Relaxed structures from a DFT study of Zr at the coincidence interface of Cu(111) with O-terminated α-quartz SiO2(0001)

They can include metastable forms and reference structures, such as a clean host or a free molecule. Learned potentials proposed many of the starting structures, and made any amorphous part.

A periodic cell (Cu86O36Si15Zr), relaxed in r2SCAN with the first 21 atoms held:
138
Lattice="7.585 4.3792 0 -7.585 4.3792 0 0.9284 1.6236 25.1475" pbc="T T T"
Si -5.202 5.273 21.644
Si -0.145 5.273 21.644
Si 4.911 5.273 21.644
O -0.626 3.957 22.442
O 4.431 3.957 22.442
O 1.903 8.336 22.442
O -5.014 6.44 22.781
O 0.042 6.44 22.781
O 5.099 6.44 22.781
Cu -2.304 3.803 23.806
Cu 2.752 3.803 23.806
Cu 0.224 8.182 23.806
Cu 0.218 3.717 24.172
Cu -6.228 5.935 24.248
Cu -3.625 5.899 24.156
Cu -1.172 5.935 24.248
Cu 1.432 5.899 24.156
Cu 3.885 5.936 24.248
Cu 6.489 5.899 24.156
Cu -2.31 8.096 24.172
Cu 2.747 8.097 24.172
Cu -2.045 1.402 1.006
Cu 0.509 1.421 1.017
Cu -3.321 3.565 0.983
Cu 1.739 3.556 0.982
Cu -4.571 5.782 1.006
Cu -2.017 5.799 1.02
Cu 0.483 5.781 1.005
Cu 3.042 5.801 1.018
Cu -0.786 7.944 0.984
Cu -5.826 3.572 1.069
Cu -0.768 3.576 1.072
Cu 4.287 3.576 1.072
Cu -2.057 2.866 3.071
Cu 0.5 2.859 3.101
Cu 3.015 2.859 3.083
Cu -3.296 5.048 3.071
Cu 1.759 5.033 3.055
Cu 6.814 5.049 3.068
Cu -5.825 5.054 3.069
Cu -0.768 5.053 3.089
Cu 4.289 5.054 3.089
Cu -2.015 7.247 3.092
Cu 0.484 7.235 3.08
Cu 3.029 7.238 3.101
Cu -0.805 2.148 5.109
Cu 1.763 2.132 5.141
Cu -4.562 4.328 5.135
Cu -3.274 6.529 5.115
Cu 1.751 6.476 5.108
Cu 0.491 8.702 5.122
Cu -2.044 4.329 5.153
Cu 0.495 4.313 5.16
Cu 3.021 4.314 5.151
Cu 5.558 4.333 5.162
Cu -0.76 6.515 5.169
Cu 4.279 6.519 5.167
Cu 0.442 1.435 7.127
Cu 1.759 7.911 7.126
Cu -0.791 3.6 7.208
Cu 4.302 3.601 7.212
Cu -4.502 5.816 7.158
Cu -2.018 5.791 7.212
Cu 0.502 5.756 7.232
Cu 3.019 5.76 7.205
Cu 5.533 5.803 7.234
Cu -0.739 7.99 7.249
Cu -3.315 3.615 7.256
Cu 1.769 3.566 7.253
Cu -2.021 2.887 9.343
Cu 0.442 2.922 9.285
Zr -5.846 5.038 9.297
Cu -0.787 5.041 9.281
Cu 4.266 5.045 9.28
Cu 1.784 5.053 9.334
Cu 6.735 5.087 9.325
Cu -2.037 7.241 9.264
Cu 0.479 7.156 9.33
Cu 3.05 7.167 9.281
Cu 3.082 2.934 9.376
Cu -3.206 5.073 9.374
Cu 5.522 4.33 11.259
Cu 0.476 4.361 11.268
Cu -0.786 6.487 11.266
Cu 4.309 6.48 11.271
Cu 1.776 2.148 11.393
Cu -4.529 4.336 11.389
Cu -0.737 2.124 11.468
Cu -2.01 4.304 11.488
Cu 3.017 4.343 11.48
Cu -3.298 6.525 11.489
Cu 1.77 6.556 11.459
Cu 0.475 8.677 11.572
Cu 0.978 3.258 13.402
Cu 3.675 7.549 13.405
Cu -1.498 7.599 13.355
O -0.538 2.259 13.518
O 2.569 4.124 13.463
O -2.39 4.15 13.485
O -3.064 6.681 13.521
O 2.076 6.68 13.493
O 0.077 8.465 13.552
Si -2.669 5.417 14.45
Si 2.386 5.403 14.434
Si 7.44 5.391 14.472
O 1.233 1.414 15.239
O 3.764 5.748 15.228
O -1.316 5.813 15.258
O -3.836 5.029 15.504
O 1.209 5.073 15.498
O 6.294 5.063 15.566
Si -5.22 5.309 16.289
Si -0.174 5.324 16.294
Si 4.889 5.313 16.31
O -0.625 3.924 16.955
O 4.444 3.925 16.991
O 1.905 8.3 16.964
O -5.022 6.479 17.377
O 0.024 6.48 17.394
O 5.048 6.506 17.381
Si -1.573 3.226 18.072
Si 3.487 3.218 18.089
Si 0.964 7.6 18.083
O 2.529 4.341 18.735
O -2.511 4.357 18.733
O 0.015 8.722 18.739
O -0.623 2.505 19.156
O -3.156 6.892 19.188
O 1.917 6.891 19.171
Si -2.667 5.507 19.865
Si 2.39 5.505 19.858
Si 7.447 5.508 19.857
O -6.285 5.762 20.54
O -1.23 5.761 20.545
O 3.828 5.753 20.538
O -3.768 5.017 20.931
O 1.288 5.027 20.928
O 6.346 5.031 20.929

A slab (Cu86O36Si15Zr), relaxed in r2SCAN with the first 21 atoms held:
138
Lattice="7.585 4.3792 0 -7.585 4.3792 0 0 0 38.24" pbc="T T F"
Si -5.202 5.273 15.037
Si -0.145 5.273 15.037
Si 4.911 5.273 15.037
O -5.682 3.957 15.834
O -0.626 3.957 15.834
O 4.431 3.957 15.834
O -2.486 2.061 16.173
O 2.571 2.061 16.173
O 0.042 6.44 16.173
Cu -2.304 3.803 17.198
Cu 2.752 3.803 17.198
Cu 0.224 8.182 17.198
Cu -1.096 1.52 17.548
Cu -3.625 5.899 17.548
Cu 1.432 5.899 17.548
Cu 1.357 1.556 17.64
Cu -4.838 3.718 17.564
Cu 0.218 3.717 17.564
Cu 5.275 3.717 17.564
Cu -1.172 5.935 17.64
Cu 3.885 5.936 17.64
O -0.528 1.845 6.503
O -3.055 6.228 6.504
O 2 6.223 6.503
O -0.757 3.024 7.58
O 4.3 3.026 7.583
O 1.77 7.402 7.58
Si -0.221 1.567 8.068
Si -2.748 5.947 8.068
Si 2.308 5.946 8.068
O 1.272 1.4 8.599
O -1.256 5.778 8.599
O 3.8 5.781 8.6
O -3.754 5.07 8.974
O 1.304 5.069 8.975
O 6.36 5.07 8.974
Si -5.202 5.305 9.664
Si -0.145 5.304 9.665
Si 4.911 5.305 9.664
O -5.66 3.917 10.357
O -0.603 3.916 10.357
O 4.452 3.917 10.356
O -2.516 2.097 10.775
O 2.541 2.098 10.774
O 0.012 6.477 10.774
Si -1.569 3.215 11.455
Si 3.488 3.215 11.454
Si 0.959 7.594 11.454
O -2.507 4.34 12.132
O 2.549 4.339 12.132
O 0.021 8.719 12.132
O -0.624 2.504 12.559
O -3.152 6.883 12.558
O 1.904 6.883 12.558
Si -0.14 1.124 13.243
Si -2.668 5.504 13.243
Si 2.389 5.504 13.243
O 1.289 1.38 13.95
O -1.239 5.76 13.95
O 3.817 5.76 13.95
O -3.767 5.027 14.327
O 1.29 5.026 14.328
O 6.346 5.026 14.327
Cu 0.138 0.808 19.529
Cu -2.391 5.186 19.53
Cu 2.663 5.185 19.528
Cu 1.408 7.404 19.548
Cu -3.62 3.043 19.563
Cu -1.119 3.025 19.551
Cu 1.435 3.041 19.565
Cu 3.94 3.024 19.552
Cu -4.899 5.198 19.614
Cu 0.157 5.195 19.617
Cu 5.21 5.199 19.614
Cu -1.093 7.424 19.562
Cu -2.378 2.297 21.628
Cu 0.151 2.288 21.622
Cu 2.683 2.296 21.628
Cu -6.178 4.481 21.626
Cu -3.631 4.482 21.649
Cu -1.123 4.478 21.637
Cu 3.929 4.481 21.63
Cu 6.477 4.487 21.644
Cu -2.373 6.666 21.617
Cu 0.149 6.673 21.624
Cu 2.676 6.669 21.614
Cu 1.423 4.478 21.654
Cu -1.116 1.572 23.699
Cu 1.423 1.568 23.691
Cu -2.369 3.748 23.717
Cu 0.153 3.747 23.703
Cu 2.684 3.747 23.716
Cu -4.901 3.755 23.685
Cu 5.207 3.752 23.677
Cu -3.631 5.945 23.697
Cu -1.106 5.937 23.7
Cu 1.414 5.944 23.693
Cu 3.938 5.946 23.689
Cu 0.155 8.133 23.689
Cu 0.15 0.847 25.739
Cu 5.19 5.218 25.744
Cu -1.111 7.398 25.735
Cu 1.425 7.406 25.739
Cu -3.64 3.027 25.767
Cu -1.109 3.021 25.797
Cu 1.416 3.022 25.789
Cu 3.954 3.014 25.768
Cu -4.89 5.22 25.756
Cu -2.367 5.205 25.778
Cu 0.156 5.198 25.774
Cu 2.675 5.214 25.761
Cu -6.171 4.512 27.765
Cu 3.936 4.453 27.809
Cu 6.441 4.498 27.75
Cu -2.344 6.666 27.822
Cu 0.182 6.66 27.782
Cu 2.685 6.67 27.818
Cu -2.372 2.309 27.862
Cu 0.164 2.292 27.867
Cu 2.669 2.293 27.852
Cu -3.622 4.481 27.865
Cu -1.109 4.479 27.891
Cu 1.435 4.501 27.868
Cu 0.071 8.15 29.693
Cu -5.01 3.757 29.788
Cu 3.956 5.835 29.837
Cu -1.064 1.517 29.897
Cu 0.236 3.747 29.916
Cu 2.683 3.754 29.942
Cu 5.219 3.761 29.883
Cu -1.043 6.006 29.912
Cu -3.616 6.057 29.861
Cu 1.421 1.547 30.047
Cu 1.42 5.962 30.036
Zr -2.389 3.759 30.381
Cu 1.082 8.046 31.73
Cu -4.475 4.979 31.807
Cu 3.168 6.887 31.806

A slab (Cu86O36Si15Zr), relaxed in r2SCAN with the first 21 atoms held:
138
Lattice="7.585 4.3792 0 -7.585 4.3792 0 0 0 38.24" pbc="T T F"
Si -5.202 5.273 15.037
Si -0.145 5.273 15.037
Si 4.911 5.273 15.037
O -5.682 3.957 15.834
O -0.626 3.957 15.834
O 4.431 3.957 15.834
O -2.486 2.061 16.173
O 2.571 2.061 16.173
O 0.042 6.44 16.173
Cu -2.304 3.803 17.198
Cu 2.752 3.803 17.198
Cu 0.224 8.182 17.198
Cu -1.096 1.52 17.548
Cu -3.625 5.899 17.548
Cu 1.432 5.899 17.548
Cu 1.357 1.556 17.64
Cu -4.838 3.718 17.564
Cu 0.218 3.717 17.564
Cu 5.275 3.717 17.564
Cu -1.172 5.935 17.64
Cu 3.885 5.936 17.64
O -0.529 1.844 6.508
O -3.055 6.224 6.509
O 1.999 6.222 6.508
O -0.757 3.023 7.584
O 4.301 3.023 7.586
O 1.77 7.401 7.585
Si -0.219 1.567 8.072
Si -2.747 5.945 8.073
Si 2.309 5.945 8.072
O 1.273 1.4 8.602
O -1.255 5.777 8.603
O 3.802 5.779 8.602
O -3.752 5.068 8.979
O 1.306 5.068 8.98
O 6.362 5.069 8.98
Si -5.201 5.304 9.668
Si -0.144 5.302 9.669
Si 4.912 5.304 9.668
O -5.661 3.915 10.358
O -0.602 3.913 10.36
O 4.453 3.915 10.359
O -2.517 2.097 10.778
O 2.541 2.096 10.778
O 0.012 6.475 10.778
Si -1.569 3.215 11.457
Si 3.487 3.215 11.456
Si 0.959 7.594 11.456
O -2.508 4.341 12.131
O 2.548 4.341 12.131
O 0.02 8.72 12.132
O -0.626 2.505 12.562
O -3.153 6.885 12.56
O 1.904 6.885 12.56
Si -0.14 1.125 13.244
Si -2.668 5.505 13.244
Si 2.389 5.504 13.244
O 1.29 1.38 13.949
O -1.238 5.76 13.949
O 3.818 5.76 13.949
O -3.767 5.026 14.327
O 1.29 5.026 14.328
O 6.346 5.025 14.328
Cu 0.135 0.808 19.53
Cu -2.392 5.187 19.53
Cu 2.666 5.185 19.529
Cu -3.622 3.043 19.563
Cu -1.119 3.027 19.551
Cu 1.437 3.043 19.564
Cu 3.939 3.024 19.552
Cu -4.902 5.197 19.615
Cu 0.157 5.198 19.617
Cu 5.214 5.199 19.616
Cu -1.093 7.422 19.565
Cu 1.408 7.404 19.55
Cu -2.378 2.3 21.628
Cu 0.151 2.291 21.619
Cu 2.682 2.295 21.628
Cu -6.184 4.48 21.629
Cu -3.635 4.483 21.648
Cu -1.124 4.484 21.634
Cu 3.934 4.48 21.631
Cu -2.375 6.668 21.623
Cu 0.15 6.675 21.63
Cu 2.677 6.668 21.617
Cu 1.424 4.482 21.651
Cu 6.478 4.484 21.65
Cu -1.112 1.571 23.697
Cu 1.418 1.565 23.689
Cu 2.686 3.749 23.704
Cu -4.906 3.754 23.682
Cu -2.372 3.756 23.706
Cu 0.152 3.756 23.694
Cu 5.21 3.752 23.695
Cu -3.635 5.947 23.7
Cu -1.107 5.946 23.706
Cu 1.416 5.946 23.701
Cu 3.947 5.944 23.689
Cu 0.153 8.131 23.708
Cu -3.637 3.03 25.749
Cu 0.15 0.835 25.754
Cu -1.112 3.033 25.775
Cu 1.414 3.025 25.758
Cu 3.952 3.021 25.776
Cu -4.897 5.215 25.75
Cu -2.368 5.22 25.772
Cu 0.15 5.217 25.784
Cu 2.679 5.214 25.755
Cu 5.208 5.212 25.76
Cu -1.112 7.401 25.782
Cu 1.414 7.403 25.761
Cu -2.37 2.282 27.824
Cu 0.148 2.286 27.818
Cu 2.671 2.307 27.825
Cu -6.157 4.493 27.797
Cu -3.626 4.492 27.815
Cu 1.417 4.484 27.819
Cu 3.935 4.485 27.819
Cu 6.474 4.485 27.818
Cu 2.694 6.68 27.797
Cu -1.113 4.503 27.88
Cu -2.359 6.664 27.881
Cu 0.147 6.672 27.888
Cu -4.911 3.752 29.809
Cu -1.091 1.562 29.924
Cu 1.41 1.6 29.893
Cu -2.356 3.669 29.887
Cu 0.199 3.706 29.872
Cu 2.688 3.776 29.928
Cu 5.19 3.82 29.872
Cu 1.471 5.904 29.875
Cu 3.971 5.923 29.892
Cu -3.703 6.005 29.883
Cu 0.144 8.202 29.877
Zr -1.124 5.938 30.409
Cu -3.637 4.491 31.732
Cu -6.113 4.455 31.773
Cu 2.682 6.741 31.772

A slab (Cu86O36Si15Zr), relaxed in r2SCAN with the first 21 atoms held:
138
Lattice="7.585 4.3792 0 -7.585 4.3792 0 0 0 38.24" pbc="T T F"
Si -5.202 5.273 15.037
Si -0.145 5.273 15.037
Si 4.911 5.273 15.037
O -5.682 3.957 15.834
O -0.626 3.957 15.834
O 4.431 3.957 15.834
O -2.486 2.061 16.173
O 2.571 2.061 16.173
O 0.042 6.44 16.173
Cu -2.304 3.803 17.198
Cu 2.752 3.803 17.198
Cu 0.224 8.182 17.198
Cu -1.096 1.52 17.548
Cu -3.625 5.899 17.548
Cu 1.432 5.899 17.548
Cu 1.357 1.556 17.64
Cu -4.838 3.718 17.564
Cu 0.218 3.717 17.564
Cu 5.275 3.717 17.564
Cu -1.172 5.935 17.64
Cu 3.885 5.936 17.64
O -0.53 1.848 6.513
O -3.057 6.226 6.512
O 1.999 6.224 6.512
O -0.76 3.025 7.59
O 4.301 3.022 7.591
O 1.77 7.402 7.59
Si -0.22 1.568 8.076
Si -2.748 5.944 8.076
Si 2.309 5.946 8.076
O 1.273 1.401 8.605
O -1.255 5.776 8.606
O 3.802 5.779 8.605
O -3.752 5.067 8.982
O 1.306 5.068 8.983
O 6.362 5.069 8.982
Si -5.202 5.303 9.67
Si -0.144 5.302 9.671
Si 4.912 5.303 9.67
O -5.662 3.914 10.36
O -0.602 3.913 10.362
O 4.453 3.914 10.36
O -2.517 2.095 10.781
O 2.54 2.095 10.781
O 0.011 6.474 10.781
Si -1.57 3.214 11.459
Si 3.486 3.215 11.458
Si 0.957 7.594 11.458
O -2.509 4.342 12.131
O 2.547 4.341 12.131
O 0.019 8.72 12.132
O -0.627 2.505 12.564
O -3.153 6.885 12.562
O 1.903 6.885 12.562
Si -0.14 1.125 13.246
Si -2.668 5.505 13.245
Si 2.388 5.505 13.244
O 1.29 1.381 13.949
O -1.238 5.76 13.949
O 3.818 5.759 13.948
O -3.766 5.026 14.329
O 1.29 5.025 14.329
O 6.347 5.025 14.33
Cu 0.135 0.806 19.528
Cu -2.391 5.186 19.53
Cu 2.664 5.183 19.527
Cu 1.41 7.404 19.549
Cu -3.622 3.043 19.562
Cu -1.118 3.023 19.554
Cu 1.436 3.042 19.566
Cu 3.938 3.023 19.554
Cu -4.9 5.195 19.613
Cu 0.156 5.197 19.619
Cu 5.213 5.197 19.617
Cu -1.094 7.42 19.568
Cu -2.382 2.297 21.627
Cu 0.15 2.287 21.624
Cu 2.68 2.288 21.627
Cu -6.182 4.48 21.627
Cu -3.632 4.482 21.646
Cu -1.123 4.48 21.635
Cu 3.933 4.476 21.635
Cu -2.375 6.666 21.624
Cu 0.157 6.677 21.627
Cu 2.68 6.663 21.616
Cu 1.424 4.478 21.653
Cu 6.478 4.483 21.654
Cu -1.129 1.576 23.697
Cu 1.413 1.563 23.696
Cu -4.904 3.75 23.674
Cu 2.685 3.726 23.703
Cu -2.367 3.754 23.706
Cu 0.152 3.751 23.708
Cu 5.21 3.75 23.708
Cu -3.631 5.945 23.7
Cu 1.421 5.938 23.699
Cu 3.946 5.934 23.696
Cu -1.091 5.951 23.693
Cu 0.153 8.133 23.706
Cu 0.114 0.857 25.733
Cu -3.632 3.017 25.733
Cu -4.901 5.217 25.735
Cu -2.331 5.235 25.733
Cu 2.685 5.163 25.732
Cu 1.416 7.397 25.737
Cu -1.12 3.032 25.802
Cu 1.415 3.005 25.796
Cu 3.952 3.006 25.802
Cu 0.17 5.216 25.798
Cu 5.197 5.216 25.799
Cu -1.098 7.411 25.796
Cu -6.225 4.516 27.718
Cu -3.572 4.516 27.72
Cu 2.687 6.599 27.718
Cu 2.685 2.245 27.905
Cu -2.411 2.315 27.906
Cu 0.13 2.296 27.862
Cu -1.087 4.504 27.862
Cu 1.432 4.452 27.861
Cu 3.94 4.454 27.863
Cu 6.46 4.503 27.863
Cu -2.34 6.676 27.861
Cu 0.197 6.694 27.905
Zr -4.902 3.749 29.843
Cu 0.156 3.749 29.906
Cu 5.212 3.75 29.907
Cu -1.121 1.568 29.962
Cu 1.344 1.643 29.989
Cu 2.685 3.735 29.964
Cu -2.263 3.774 29.989
Cu 1.386 5.833 29.987
Cu 3.983 5.833 29.989
Cu -1.095 5.947 29.961
Cu -3.56 6.021 29.983
Cu 0.046 8.152 29.992
Cu -6.158 4.475 31.937
Cu -3.646 4.478 31.935
Cu 2.684 6.68 31.936

A slab (Cu86O36Si15Zr), relaxed in r2SCAN with the first 21 atoms held:
138
Lattice="7.585 4.3792 0 -7.585 4.3792 0 0 0 38.24" pbc="T T F"
Si -5.202 5.273 15.037
Si -0.145 5.273 15.037
Si 4.911 5.273 15.037
O -5.682 3.957 15.834
O -0.626 3.957 15.834
O 4.431 3.957 15.834
O -2.486 2.061 16.173
O 2.571 2.061 16.173
O 0.042 6.44 16.173
Cu -2.304 3.803 17.198
Cu 2.752 3.803 17.198
Cu 0.224 8.182 17.198
Cu -1.096 1.52 17.548
Cu -3.625 5.899 17.548
Cu 1.432 5.899 17.548
Cu 1.357 1.556 17.64
Cu -4.838 3.718 17.564
Cu 0.218 3.717 17.564
Cu 5.275 3.717 17.564
Cu -1.172 5.935 17.64
Cu 3.885 5.936 17.64
O -0.529 1.847 6.509
O -3.056 6.226 6.509
O 1.999 6.225 6.509
O -0.758 3.024 7.588
O 4.3 3.024 7.587
O 1.771 7.403 7.587
Si -0.22 1.567 8.073
Si -2.748 5.947 8.073
Si 2.309 5.946 8.073
O 1.273 1.4 8.602
O -1.255 5.779 8.603
O 3.801 5.779 8.602
O -3.752 5.069 8.98
O 1.305 5.069 8.98
O 6.361 5.069 8.98
Si -5.201 5.304 9.668
Si -0.144 5.303 9.668
Si 4.912 5.304 9.668
O -5.661 3.916 10.359
O -0.603 3.915 10.36
O 4.453 3.915 10.359
O -2.517 2.096 10.778
O 2.54 2.096 10.778
O 0.012 6.475 10.779
Si -1.57 3.215 11.457
Si 3.487 3.215 11.457
Si 0.959 7.594 11.457
O -2.508 4.341 12.131
O 2.548 4.341 12.132
O 0.019 8.72 12.132
O -0.626 2.505 12.562
O -3.153 6.885 12.561
O 1.904 6.885 12.561
Si -0.14 1.125 13.244
Si -2.668 5.504 13.244
Si 2.389 5.505 13.244
O 1.29 1.38 13.949
O -1.238 5.76 13.949
O 3.818 5.76 13.949
O -3.767 5.026 14.328
O 1.291 5.026 14.329
O 6.347 5.025 14.329
Cu 0.137 0.807 19.529
Cu -1.116 3.025 19.549
Cu -2.391 5.188 19.529
Cu 2.668 5.187 19.532
Cu -3.616 3.045 19.557
Cu 1.437 3.044 19.564
Cu 3.94 3.024 19.554
Cu -4.901 5.199 19.616
Cu 0.161 5.199 19.615
Cu 5.215 5.195 19.617
Cu -1.091 7.423 19.567
Cu 1.411 7.405 19.551
Cu -2.374 2.297 21.619
Cu 0.152 2.288 21.617
Cu 2.679 2.297 21.632
Cu -6.183 4.481 21.631
Cu -3.633 4.485 21.64
Cu -1.118 4.484 21.622
Cu 3.938 4.477 21.639
Cu -2.374 6.668 21.622
Cu 0.158 6.676 21.631
Cu 2.688 6.67 21.611
Cu 1.431 4.482 21.653
Cu 6.482 4.48 21.657
Cu -1.115 1.565 23.697
Cu 1.411 1.564 23.697
Cu 2.692 3.745 23.726
Cu 5.215 3.74 23.708
Cu -4.902 3.758 23.678
Cu -2.366 3.756 23.683
Cu 0.157 3.755 23.682
Cu -3.641 5.949 23.695
Cu -1.098 5.946 23.695
Cu 3.959 5.939 23.691
Cu 1.442 5.953 23.691
Cu 0.157 8.126 23.724
Cu -3.635 3.026 25.723
Cu -1.108 3.027 25.74
Cu -4.92 5.226 25.746
Cu -2.368 5.23 25.734
Cu 0.201 5.232 25.731
Cu 0.132 0.833 25.774
Cu 1.412 3.021 25.773
Cu 3.953 3.012 25.808
Cu 2.711 5.206 25.775
Cu 5.213 5.179 25.774
Cu -1.105 7.392 25.813
Cu 1.432 7.411 25.773
Cu -3.651 4.513 27.736
Cu -1.036 4.542 27.703
Cu -2.384 2.244 27.753
Cu 0.12 2.309 27.836
Cu -6.186 4.503 27.812
Cu 1.452 4.468 27.832
Cu 2.708 6.665 27.811
Cu 2.692 2.298 27.862
Cu 3.957 4.477 27.909
Cu 6.486 4.471 27.907
Cu -2.377 6.659 27.912
Cu 0.179 6.695 27.87
Cu -2.262 3.771 29.55
Cu 1.371 1.63 29.845
Cu -4.87 3.776 29.765
Cu 1.412 5.891 29.847
Cu 0.156 3.771 29.902
Cu -1.142 1.589 29.967
Cu 2.703 3.75 29.957
Cu 5.223 3.758 29.957
Cu -1.11 5.938 29.969
Cu 0.198 8.142 30.007
Cu -3.633 5.922 30.09
Cu 3.949 5.99 30.085
Zr -3.042 3.76 31.808
Cu -5.345 5.001 31.801
Cu 2.204 6.964 31.8

A slab (Cu86O36Si15Zr), relaxed in r2SCAN with the first 21 atoms held:
138
Lattice="7.585 4.3792 0 -7.585 4.3792 0 0 0 38.24" pbc="T T F"
Si -5.202 5.273 15.037
Si -0.145 5.273 15.037
Si 4.911 5.273 15.037
O -5.682 3.957 15.834
O -0.626 3.957 15.834
O 4.431 3.957 15.834
O -2.486 2.061 16.173
O 2.571 2.061 16.173
O 0.042 6.44 16.173
Cu -2.304 3.803 17.198
Cu 2.752 3.803 17.198
Cu 0.224 8.182 17.198
Cu -1.096 1.52 17.548
Cu -3.625 5.899 17.548
Cu 1.432 5.899 17.548
Cu 1.357 1.556 17.64
Cu -4.838 3.718 17.564
Cu 0.218 3.717 17.564
Cu 5.275 3.717 17.564
Cu -1.172 5.935 17.64
Cu 3.885 5.936 17.64
O -0.528 1.846 6.503
O -3.056 6.224 6.503
O 2 6.225 6.503
O -0.758 3.024 7.58
O 4.299 3.024 7.579
O 1.77 7.403 7.579
Si -0.221 1.568 8.067
Si -2.749 5.947 8.067
Si 2.308 5.947 8.067
O 1.272 1.401 8.598
O -1.257 5.78 8.598
O 3.8 5.78 8.598
O -3.754 5.07 8.973
O 1.303 5.07 8.973
O 6.36 5.07 8.973
Si -5.202 5.305 9.664
Si -0.145 5.305 9.664
Si 4.911 5.305 9.663
O -5.661 3.917 10.356
O -0.604 3.917 10.356
O 4.453 3.917 10.355
O -2.516 2.097 10.773
O 2.541 2.098 10.773
O 0.012 6.477 10.773
Si -1.569 3.215 11.454
Si 3.488 3.215 11.454
Si 0.96 7.594 11.454
O -2.507 4.339 12.131
O 2.55 4.339 12.132
O 0.021 8.718 12.132
O -0.624 2.504 12.557
O -3.151 6.883 12.556
O 1.905 6.883 12.557
Si -0.14 1.124 13.243
Si -2.668 5.504 13.243
Si 2.389 5.504 13.243
O -1.239 5.759 13.949
O 3.817 5.76 13.95
O 1.289 1.381 13.95
O -3.767 5.027 14.326
O 1.29 5.027 14.327
O 6.346 5.026 14.327
Cu 0.136 0.808 19.528
Cu -1.121 3.029 19.548
Cu -2.391 5.191 19.533
Cu 2.667 5.187 19.529
Cu -3.619 3.045 19.562
Cu 1.437 3.046 19.56
Cu 3.94 3.029 19.553
Cu -4.901 5.201 19.61
Cu 0.158 5.199 19.617
Cu 5.213 5.199 19.618
Cu -1.091 7.425 19.566
Cu 1.411 7.404 19.551
Cu -2.378 2.301 21.631
Cu 0.148 2.294 21.609
Cu 2.68 2.301 21.62
Cu -6.181 4.482 21.621
Cu -3.638 4.49 21.641
Cu -1.125 4.489 21.634
Cu 1.427 4.484 21.649
Cu 3.936 4.485 21.64
Cu -2.373 6.675 21.626
Cu 0.153 6.676 21.631
Cu 2.683 6.668 21.618
Cu 6.481 4.487 21.653
Cu -1.115 1.578 23.698
Cu 1.415 1.569 23.672
Cu 2.693 3.75 23.706
Cu -4.907 3.754 23.677
Cu -2.385 3.77 23.698
Cu 0.151 3.758 23.682
Cu 5.22 3.765 23.708
Cu 1.426 5.941 23.699
Cu 3.954 5.947 23.712
Cu -3.638 5.96 23.693
Cu -1.104 5.954 23.714
Cu 0.159 8.129 23.703
Cu 0.141 0.835 25.735
Cu 1.416 3.024 25.734
Cu -1.146 3.056 25.736
Cu -4.904 5.217 25.723
Cu 1.42 7.384 25.749
Cu -3.65 3.032 25.764
Cu 3.977 3.044 25.779
Cu -2.377 5.245 25.773
Cu 0.162 5.212 25.774
Cu 2.697 5.197 25.771
Cu 5.219 5.226 25.815
Cu -1.101 7.417 25.802
Cu 0.077 2.331 27.707
Cu -6.175 4.46 27.737
Cu 2.736 2.309 27.755
Cu 1.434 4.447 27.833
Cu -3.632 4.51 27.806
Cu -1.102 4.524 27.831
Cu 2.689 6.649 27.81
Cu -2.396 2.305 27.869
Cu 3.961 4.499 27.908
Cu 6.5 4.488 27.91
Cu -2.364 6.686 27.906
Cu 0.157 6.684 27.858
Cu 1.352 1.649 29.556
Cu -4.924 3.775 29.762
Cu -2.309 3.777 29.845
Cu 1.399 5.873 29.835
Cu 0.151 3.749 29.902
Cu -1.099 1.571 29.965
Cu 2.689 3.711 29.969
Cu 5.211 3.764 29.956
Cu -1.103 5.966 29.952
Cu 3.929 5.982 30.011
Cu -3.666 5.92 30.078
Cu 0.182 8.152 30.094
Cu -3.629 3.891 31.793
Zr -5.793 5.364 31.811
Cu 1.829 7.127 31.796
